Relaxed surfaces of Bi4TeS5 (Cm)

Miller indices refer to the conventional cell with roughly a = 19.1 Å, b = 4.1 Å, c = 7.1 Å, beta = 97.2°. A slab's termination, or an adsorbate's site, needn't be the most stable one. Unless it was free, the lattice is the bulk crystal's, which may come from another functional.

A (100) slab (8 Bi, 10 S and 2 Te atoms), relaxed in r2SCAN+rVV10 with the first 8 atoms held:
20
Lattice="4.0744 0 0 0 7.04 0 0 0 31.1155" pbc="T T F"
Bi 2.037 1.106 12.341
Bi 0 4.695 12.307
S 2.037 5.838 13.731
Te 0 2.306 14.177
S 0 6.979 16.939
S 2.037 3.468 16.952
Bi 2.037 1.11 18.348
Bi 0 4.637 18.367
S 0 4.658 7.247
S 2.037 1.157 7.253
Bi 0 2.323 8.647
Bi 2.037 5.836 8.647
S 2.037 3.503 10.509
S 0 7 10.474
S 0 2.286 20.207
S 2.037 5.806 20.188
Bi 2.037 3.485 22.009
Bi 0 6.941 22.053
S 0 4.632 23.43
Te 2.037 1.102 23.901

A (010) slab (24 Bi, 30 S and 6 Te atoms), relaxed in r2SCAN+rVV10:
60
Lattice="7.04 0 0 -2.4093 19.417 0 0 0 24.646" pbc="T T F"
Te 2.18 14.977 6.619
S 4.716 8.244 6.943
Bi 2.562 9.606 6.898
Bi 4.553 13.318 6.858
S -0.029 11.411 6.958
Bi 2.06 3.531 7.442
S -0.143 4.809 7.436
S 0.091 17.934 7.624
Bi -2.092 19.233 7.597
S 4.717 1.69 7.694
S 3.512 11.516 8.498
S 1.315 8.293 8.704
Bi -1.016 9.673 8.665
Bi 0.95 13.303 8.662
S -1.365 14.664 8.734
S 1.259 1.722 9.193
Bi 5.741 3.521 9.342
Te 3.347 5.334 9.323
S 3.72 17.96 9.441
Bi 1.361 19.343 9.386
S -0.054 11.514 11.008
Te 2.2 15.181 11.003
S 4.65 8.244 11.147
Bi 2.391 9.692 11.073
Bi 4.587 13.346 11.08
Bi 2.178 3.684 11.723
S -0.111 5.04 11.738
S 4.635 1.816 11.753
Bi -2.321 19.385 11.801
S -0.079 17.972 11.871
S 1.126 8.263 12.775
Bi -1.116 9.676 12.845
S 3.431 11.524 12.893
Bi 0.973 13.392 12.923
S -1.315 14.748 12.907
S 3.446 17.953 13.499
S 1.151 1.805 13.638
Bi 5.792 3.638 13.566
Te 3.404 5.472 13.643
Bi 1.187 19.401 13.573
S 4.924 8.251 15.205
Bi 2.566 9.634 15.26
Bi 4.536 13.23 15.304
Te 2.142 15.043 15.322
S 0.055 11.431 15.453
S -0.161 4.955 15.912
S 0.111 18.002 15.942
Bi 2.155 3.595 15.984
Bi -2.221 19.382 15.981
S 4.717 1.807 16.148
S 1.295 8.226 17.022
Bi -0.887 9.524 17.049
S 3.513 11.399 16.952
Bi 0.856 13.239 17.203
S -1.347 14.517 17.21
S 1.176 1.703 17.688
S 3.511 17.953 17.703
Bi 1.357 19.314 17.748
Bi 5.757 3.61 17.788
Te 3.384 5.268 18.027

A (40-1) slab (12 Bi, 15 S and 3 Te atoms), relaxed in r2SCAN+rVV10 with the first 12 atoms held:
30
Lattice="4.0744 0 0 2.0372 16.1254 0 0 0 27.4161" pbc="T T F"
S 2.037 7.492 11.469
S 2.037 1.824 11.709
Bi 4.074 9.262 11.918
S 2.037 11.317 12.653
Te 4.074 4.423 13.224
Bi 4.074 13.37 13.413
S 2.037 15.154 13.833
Bi 2.037 6.486 13.968
S 4.074 8.538 14.797
Bi 2.037 10.543 15.521
S 2.037 1.871 15.707
S 4.074 12.328 15.948
S 2.037 13.13 7.284
Bi 4.074 14.975 7.862
S 4.074 0.704 8.488
Te 4.074 9.92 8.922
Bi 2.037 3.021 9.306
Bi 2.037 11.983 9.618
S 4.074 4.596 9.713
S 4.074 14.169 10.357
Bi 4.074 0.075 11.222
Bi 4.074 3.596 16.241
S 2.037 5.715 17.043
Te 2.037 14.863 17.562
Bi 4.074 7.878 17.748
Bi 2.037 0.683 18.123
S 2.037 9.657 18.103
S 4.074 3.085 18.979
Bi 2.037 4.946 19.563
S 4.074 6.818 20.114

A (20-1) slab (12 Bi, 15 S and 3 Te atoms), relaxed in r2SCAN+rVV10 with the first 10 atoms held:
30
Lattice="4.0744 0 0 2.0372 11.3272 0 0 0 29.9786" pbc="T T F"
S 4.074 3.704 13.264
Bi 2.037 1.892 13.541
S 2.037 11.031 13.605
Bi 4.074 8.85 13.692
S 2.037 7.041 13.938
S 2.037 1.874 16.282
Bi 4.074 0.059 16.555
Bi 2.037 7.043 16.632
S 4.074 9.256 16.633
Te 4.074 4.852 16.715
S 4.074 7.389 7.324
Bi 2.037 5.764 7.475
S 4.074 3.305 7.668
Bi 2.037 1.308 7.787
S 2.037 10.743 7.965
S 2.037 5.569 10.124
S 2.037 1.58 10.391
Bi 4.074 3.753 10.382
Bi 2.037 10.581 10.58
Te 4.074 8.424 10.683
S 4.074 0.215 19.278
Bi 4.074 9.755 19.59
S 2.037 7.48 19.795
Bi 4.074 5.193 19.899
S 2.037 3.408 20.18
S 4.074 9.652 22.212
Bi 2.037 7.738 22.409
S 4.074 5.779 22.576
Bi 2.037 3.253 22.844
Te 4.074 1.231 22.971
